Relaxed structures: Ni5GeS2

One point defect at a time was put into Ni5GeS2: Ge-on-S antisite; Ni-on-Ge antisite. The perfect cell has 32 atoms. Its lattice was held, and the atoms relaxed.

Ni5GeS2 (I4/mmm), relaxed in rVV10:
{"group": "I4/mmm", "cell": {"a": 3.603, "c": 17.359}, "sites": [["Ge", "2b", 0, 0, 0.5], ["Ni", "2a", 0, 0, 0], ["Ni", "8g", 0, 0.5, 0.1049], ["S", "4e", 0, 0, 0.18]]}

A neutral Ge-on-S antisite in Ni5GeS2 (I4/mmm), 32-atom cell, relaxed in r2SCAN+rVV10:
32
Lattice="0 -7.0654 0 7.0654 0 0 1.7663 -1.7663 8.5438" pbc="T T T"
Ge 5.303 -5.294 0.001
Ni 0.003 -3.536 0.018
Ge 1.762 -1.771 0.001
Ge 5.304 -1.771 0.005
Ni 5.294 -3.534 1.749
Ni 7.066 -1.762 1.749
Ni 1.772 -7.065 1.765
Ni 5.293 -7.065 1.762
Ni 3.532 -5.305 1.765
Ni 7.066 -5.304 1.75
Ni 1.771 -3.533 1.75
Ni 3.532 -1.761 1.762
S 7.065 -7.066 3.035
S 3.533 -3.532 3.035
S 3.534 -7.067 3.066
Ge 7.065 -3.533 3.327
S 1.759 -5.291 5.471
S 5.306 -5.292 5.48
S 1.759 -1.773 5.48
S 5.305 -1.773 5.484
Ni 1.767 -7.059 6.755
Ni 5.298 -7.064 6.764
Ni 3.526 -5.3 6.755
Ni 7.072 -5.301 6.774
Ni 1.768 -3.539 6.774
Ni 5.297 -3.533 6.782
Ni 3.532 -1.765 6.764
Ni 7.066 -1.765 6.782
Ni 5.295 -8.828 8.532
Ge 3.528 -7.061 8.54
Ni 5.295 -5.303 8.511
Ni 1.77 -1.762 8.511

A neutral Ge-on-S antisite in Ni5GeS2 (I4/mmm), 32-atom cell, relaxed in rVV10:
32
Lattice="0 -7.207 0 7.207 0 0 1.8017 -1.8017 8.6794" pbc="T T T"
Ge 5.409 -5.401 0
Ni 7.211 -3.607 0.022
Ge 1.798 -1.806 0
Ge 5.409 -1.806 0.003
Ni 1.809 -7.206 1.817
Ni 5.399 -7.207 1.812
Ni 3.603 -5.412 1.817
Ni 7.207 -5.409 1.798
Ni 1.806 -3.604 1.798
Ni 5.401 -3.604 1.794
Ni 3.603 -1.795 1.812
Ni 7.208 -1.798 1.794
S 3.605 -7.209 3.13
S 7.206 -7.208 3.096
S 3.604 -3.603 3.096
Ge 7.206 -3.602 3.428
S 1.796 -5.4 5.544
S 5.41 -5.4 5.552
S 1.797 -1.807 5.552
S 5.41 -1.806 5.555
Ni 1.802 -7.201 6.84
Ni 5.405 -7.207 6.846
Ni 3.597 -5.406 6.84
Ni 3.603 -1.801 6.846
Ni 7.213 -5.408 6.859
Ni 1.804 -3.61 6.859
Ni 5.403 -3.604 6.864
Ni 7.207 -1.8 6.864
Ni 5.401 -5.409 8.644
Ni 1.806 -1.797 8.644
Ni 5.401 -9.005 8.667
Ge 3.6 -7.203 8.676

A neutral Ni-on-Ge antisite in Ni5GeS2 (I4/mmm), 32-atom cell, spin-polarized, relaxed in r2SCAN+rVV10:
{"group": "C2/m", "cell": {"a": 9.992, "b": 9.992, "c": 8.901, "beta": 106.3}, "sites": [["Ge", "2a", 0, 0, 0], ["Ge", "4e", 0.25, 0.25, 0], ["Ni", "2b", 0, 0.5, 0], ["Ni", "4g", 0, 0.2481, 0], ["Ni", "4i", 0.2483, 0, 0.0004], ["Ni", "8j", 0.0729, 0.125, 0.7917], ["Ni", "8j", 0.0729, 0.3764, 0.796], ["Ni", "8j", 0.1751, 0.3759, 0.2048], ["Ni", "8j", 0.177, 0.1248, 0.2089], ["S", "4i", 0.1596, 0.5, 0.6429], ["S", "4i", 0.1619, 0, 0.6435], ["S", "8j", 0.089, 0.2512, 0.3566]]}

A neutral Ni-on-Ge antisite in Ni5GeS2 (I4/mmm), 32-atom cell, spin-polarized, relaxed in rVV10:
{"group": "C2/m", "cell": {"a": 10.192, "b": 10.192, "c": 9.046, "beta": 106.36}, "sites": [["Ge", "2a", 0, 0, 0], ["Ge", "4e", 0.25, 0.25, 0], ["Ni", "2b", 0, 0.5, 0], ["Ni", "4g", 0, 0.2489, 0], ["Ni", "4i", 0.2489, 0, 0.9999], ["Ni", "8j", 0.0712, 0.377, 0.7932], ["Ni", "8j", 0.0723, 0.1253, 0.7879], ["Ni", "8j", 0.1747, 0.3771, 0.2069], ["Ni", "8j", 0.1783, 0.1253, 0.2119], ["S", "4i", 0.1594, 0.5, 0.6415], ["S", "4i", 0.1612, 0, 0.6411], ["S", "8j", 0.0897, 0.2509, 0.3586]]}
